Relaxed structures: MgMoO4

Films of MgMoO4 with (010) faces were cut to different thicknesses. Each has the bulk's composition, and bare surfaces. The in-plane lattice was held at the bulk's, and all atoms relaxed.

MgMoO4 (P2/c), relaxed in r2SCAN+D3(BJ)-ATM:
{"group": "P2/c", "cell": {"a": 4.678, "b": 5.684, "c": 4.875, "beta": 90.06}, "sites": [["Mg", "2e", 0, 0.1764, 0.75], ["Mo", "2f", 0.5, 0.3103, 0.25], ["O", "4g", 0.2436, 0.121, 0.4028], ["O", "4g", 0.2829, 0.3934, 0.9406]]}

The (010) surface of MgMoO4 (P2/c), 5.7 Å film, relaxed in HSE06:
12
Lattice="4.8706 -0.0029 0 -0.01 4.6913 0 0 0 17.3019" pbc="T T F"
O 0.302 1.263 6.456
O 2.123 3.427 6.456
Mg 3.653 -0.002 7.127
Mo 1.213 2.345 7.476
O 2.589 1.278 8.088
O 4.707 3.409 8.088
O 0.153 1.279 9.214
O 2.272 3.41 9.214
Mo 3.648 2.343 9.826
Mg 1.218 -0.001 10.174
O 2.738 1.262 10.845
O 4.558 3.425 10.845

The (010) surface of MgMoO4 (P2/c), 5.7 Å film, relaxed in PBEsol:
12
Lattice="4.8803 0 0 -0.0072 4.6956 0 0 0 17.3019" pbc="T T F"
O 0.312 1.244 6.458
O 2.121 3.452 6.458
Mg 3.66 0 7.102
Mo 1.216 2.348 7.493
O 2.624 1.286 8.096
O 4.69 3.41 8.096
O 0.183 1.286 9.206
O 2.25 3.41 9.206
Mo 3.657 2.348 9.808
Mg 1.22 0 10.2
O 2.752 1.244 10.843
O 4.561 3.452 10.843

The (010) surface of MgMoO4 (P2/c), 5.7 Å film, relaxed in r2SCAN:
12
Lattice="4.8846 0.0051 0 -0.0023 4.6902 0 0 0 17.3019" pbc="T T F"
O 0.302 1.251 6.446
O 2.138 3.442 6.446
Mg 3.663 0.004 7.101
Mo 1.22 2.346 7.473
O 2.61 1.278 8.086
O 4.715 3.42 8.086
O 0.167 1.275 9.216
O 2.273 3.417 9.216
Mo 3.662 2.349 9.829
Mg 1.221 0.001 10.201
O 2.744 1.254 10.855
O 4.58 3.444 10.855

The (010) surface of MgMoO4 (P2/c), 5.7 Å film, relaxed in r2SCAN+D3(BJ)-ATM:
12
Lattice="4.8756 0.0065 0 -0.001 4.6785 0 0 0 17.3019" pbc="T T F"
O 0.302 1.246 6.446
O 2.135 3.436 6.446
Mg 3.657 0.005 7.097
Mo 1.218 2.341 7.475
O 2.609 1.275 8.088
O 4.704 3.413 8.088
O 0.171 1.272 9.214
O 2.266 3.41 9.214
Mo 3.656 2.344 9.827
Mg 1.219 0.002 10.205
O 2.74 1.249 10.855
O 4.572 3.439 10.855

The (010) surface of MgMoO4 (P2/c), 11.4 Å film, relaxed in HSE06:
24
Lattice="4.8706 -0.0029 0 -0.01 4.6913 0 0 0 22.9907" pbc="T T F"
O 0.34 1.236 6.476
O 2.085 3.454 6.476
Mg 3.653 -0.002 7.073
Mo 1.213 2.345 7.503
O 2.664 1.314 8.056
O 4.632 3.373 8.056
O 0.243 1.322 9.234
O 2.182 3.368 9.234
Mo 3.648 2.343 9.736
Mg 1.218 -0.001 10.45
O 2.903 1.158 10.802
O 4.393 3.529 10.802
O 0.468 1.16 12.189
O 1.958 3.53 12.189
Mg 3.653 -0.002 12.541
Mo 1.213 2.345 13.254
O 2.678 1.321 13.756
O 4.618 3.366 13.756
O 0.228 1.316 14.935
O 2.197 3.374 14.935
Mo 3.648 2.343 15.488
Mg 1.218 -0.001 15.917
O 2.775 1.234 16.515
O 4.52 3.453 16.515

The (010) surface of MgMoO4 (P2/c), 11.4 Å film, relaxed in PBEsol:
24
Lattice="4.8803 0 0 -0.0072 4.6956 0 0 0 22.9907" pbc="T T F"
O 0.34 1.221 6.48
O 2.093 3.474 6.48
Mg 3.66 0 7.063
Mo 1.216 2.348 7.52
O 2.684 1.317 8.071
O 4.629 3.379 8.071
O 0.262 1.321 9.235
O 2.171 3.375 9.235
Mo 3.657 2.348 9.735
Mg 1.22 0 10.469
O 2.913 1.149 10.817
O 4.4 3.547 10.817
O 0.473 1.149 12.174
O 1.96 3.547 12.174
Mg 3.66 0 12.522
Mo 1.216 2.348 13.256
O 2.702 1.321 13.756
O 4.611 3.375 13.756
O 0.244 1.317 14.919
O 2.189 3.379 14.919
Mo 3.657 2.348 15.471
Mg 1.22 0 15.928
O 2.781 1.221 16.511
O 4.533 3.474 16.511

The (010) surface of MgMoO4 (P2/c), 11.4 Å film, relaxed in r2SCAN:
24
Lattice="4.8846 0.0051 0 -0.0023 4.6902 0 0 0 22.9907" pbc="T T F"
O 0.337 1.226 6.464
O 2.103 3.467 6.464
Mg 3.663 0.004 7.049
Mo 1.22 2.346 7.499
O 2.68 1.311 8.055
O 4.644 3.386 8.055
O 0.255 1.315 9.237
O 2.185 3.378 9.237
Mo 3.662 2.349 9.743
Mg 1.221 0.001 10.469
O 2.907 1.154 10.817
O 4.417 3.544 10.817
O 0.465 1.151 12.174
O 1.975 3.542 12.174
Mg 3.663 0.004 12.522
Mo 1.22 2.346 13.248
O 2.697 1.317 13.754
O 4.628 3.381 13.754
O 0.238 1.309 14.936
O 2.202 3.384 14.936
Mo 3.662 2.349 15.492
Mg 1.221 0.001 15.941
O 2.779 1.228 16.526
O 4.545 3.47 16.526

The (010) surface of MgMoO4 (P2/c), 11.4 Å film, relaxed in r2SCAN+D3(BJ)-ATM:
24
Lattice="4.8756 0.0065 0 -0.001 4.6785 0 0 0 22.9907" pbc="T T F"
O 0.336 1.221 6.471
O 2.101 3.46 6.471
Mg 3.657 0.005 7.053
Mo 1.218 2.341 7.507
O 2.677 1.307 8.064
O 4.636 3.381 8.064
O 0.256 1.309 9.241
O 2.18 3.372 9.241
Mo 3.656 2.344 9.748
Mg 1.219 0.002 10.474
O 2.901 1.15 10.822
O 4.411 3.538 10.822
O 0.463 1.147 12.169
O 1.974 3.535 12.169
Mg 3.657 0.005 12.517
Mo 1.218 2.341 13.243
O 2.694 1.313 13.75
O 4.618 3.376 13.75
O 0.239 1.304 14.926
O 2.198 3.378 14.926
Mo 3.656 2.344 15.484
Mg 1.219 0.002 15.937
O 2.773 1.225 16.52
O 4.539 3.463 16.52

The (010) surface of MgMoO4 (P2/c), 17.1 Å film, relaxed in HSE06:
36
Lattice="4.8706 -0.0029 0 -0.01 4.6913 0 0 0 28.6795" pbc="T T F"
O 0.341 1.236 6.471
O 2.084 3.454 6.471
Mg 3.653 -0.002 7.067
Mo 1.213 2.345 7.499
O 2.665 1.315 8.05
O 4.631 3.372 8.05
O 0.244 1.322 9.23
O 2.181 3.368 9.23
Mo 3.648 2.343 9.729
Mg 1.218 -0.001 10.45
O 2.905 1.157 10.795
O 4.391 3.53 10.795
O 0.478 1.153 12.195
O 1.948 3.537 12.195
Mg 3.653 -0.002 12.521
Mo 1.213 2.345 13.263
O 2.711 1.337 13.734
O 4.585 3.35 13.734
O 0.276 1.338 14.945
O 2.149 3.352 14.945
Mo 3.648 2.343 15.416
Mg 1.218 -0.001 16.158
O 2.913 1.151 16.484
O 4.383 3.536 16.484
O 0.469 1.159 17.885
O 1.956 3.531 17.885
Mg 3.653 -0.002 18.23
Mo 1.213 2.345 18.951
O 2.68 1.321 19.449
O 4.616 3.366 19.449
O 0.229 1.316 20.63
O 2.196 3.374 20.63
Mo 3.648 2.343 21.181
Mg 1.218 -0.001 21.612
O 2.776 1.234 22.208
O 4.52 3.453 22.208

The (010) surface of MgMoO4 (P2/c), 17.1 Å film, relaxed in PBEsol:
36
Lattice="4.8803 0 0 -0.0072 4.6956 0 0 0 28.6795" pbc="T T F"
O 0.341 1.221 6.48
O 2.092 3.475 6.48
Mg 3.66 0 7.062
Mo 1.216 2.348 7.52
O 2.685 1.317 8.07
O 4.628 3.378 8.07
O 0.263 1.321 9.236
O 2.17 3.375 9.236
Mo 3.657 2.348 9.733
Mg 1.22 0 10.474
O 2.914 1.149 10.815
O 4.399 3.547 10.815
O 0.481 1.142 12.186
O 1.952 3.553 12.186
Mg 3.66 0 12.509
Mo 1.216 2.348 13.271
O 2.732 1.336 13.74
O 4.582 3.36 13.74
O 0.292 1.336 14.939
O 2.141 3.36 14.939
Mo 3.657 2.348 15.409
Mg 1.22 0 16.17
O 2.921 1.142 16.493
O 4.393 3.553 16.493
O 0.474 1.149 17.864
O 1.959 3.547 17.864
Mg 3.66 0 18.205
Mo 1.216 2.348 18.947
O 2.703 1.321 19.444
O 4.61 3.375 19.444
O 0.245 1.317 20.609
O 2.188 3.378 20.609
Mo 3.657 2.348 21.159
Mg 1.22 0 21.617
O 2.781 1.221 22.199
O 4.532 3.475 22.199

The (010) surface of MgMoO4 (P2/c), 17.1 Å film, relaxed in r2SCAN:
36
Lattice="4.8846 0.0051 0 -0.0023 4.6902 0 0 0 28.6795" pbc="T T F"
O 0.337 1.225 6.459
O 2.103 3.468 6.459
Mg 3.663 0.004 7.043
Mo 1.22 2.346 7.493
O 2.681 1.312 8.048
O 4.643 3.386 8.048
O 0.256 1.315 9.232
O 2.184 3.378 9.232
Mo 3.662 2.349 9.735
Mg 1.221 0.001 10.468
O 2.909 1.153 10.809
O 4.416 3.545 10.809
O 0.474 1.145 12.181
O 1.966 3.548 12.181
Mg 3.663 0.004 12.503
Mo 1.22 2.346 13.257
O 2.729 1.332 13.733
O 4.596 3.365 13.733
O 0.286 1.33 14.947
O 2.154 3.363 14.947
Mo 3.662 2.349 15.422
Mg 1.221 0.001 16.176
O 2.917 1.147 16.499
O 4.408 3.55 16.499
O 0.467 1.151 17.871
O 1.973 3.542 17.871
Mg 3.663 0.004 18.211
Mo 1.22 2.346 18.945
O 2.698 1.317 19.447
O 4.626 3.38 19.447
O 0.239 1.31 20.631
O 2.201 3.383 20.631
Mo 3.662 2.349 21.186
Mg 1.221 0.001 21.637
O 2.78 1.228 22.22
O 4.545 3.47 22.22

The (010) surface of MgMoO4 (P2/c), 17.1 Å film, relaxed in r2SCAN+D3(BJ)-ATM:
36
Lattice="4.8756 0.0065 0 -0.001 4.6785 0 0 0 28.6795" pbc="T T F"
O 0.336 1.221 6.473
O 2.101 3.461 6.473
Mg 3.657 0.005 7.055
Mo 1.218 2.341 7.509
O 2.678 1.308 8.066
O 4.634 3.381 8.066
O 0.258 1.309 9.244
O 2.179 3.372 9.244
Mo 3.656 2.344 9.748
Mg 1.219 0.002 10.48
O 2.902 1.15 10.822
O 4.41 3.538 10.822
O 0.472 1.141 12.183
O 1.965 3.541 12.183
Mg 3.657 0.005 12.506
Mo 1.218 2.341 13.259
O 2.725 1.327 13.736
O 4.587 3.361 13.736
O 0.288 1.324 14.944
O 2.149 3.358 14.944
Mo 3.656 2.344 15.42
Mg 1.219 0.002 16.174
O 2.91 1.144 16.497
O 4.402 3.544 16.497
O 0.465 1.147 17.858
O 1.972 3.535 17.858
Mg 3.657 0.005 18.199
Mo 1.218 2.341 18.932
O 2.696 1.313 19.436
O 4.617 3.376 19.436
O 0.24 1.304 20.614
O 2.197 3.377 20.614
Mo 3.656 2.344 21.17
Mg 1.219 0.002 21.625
O 2.774 1.224 22.207
O 4.538 3.464 22.207
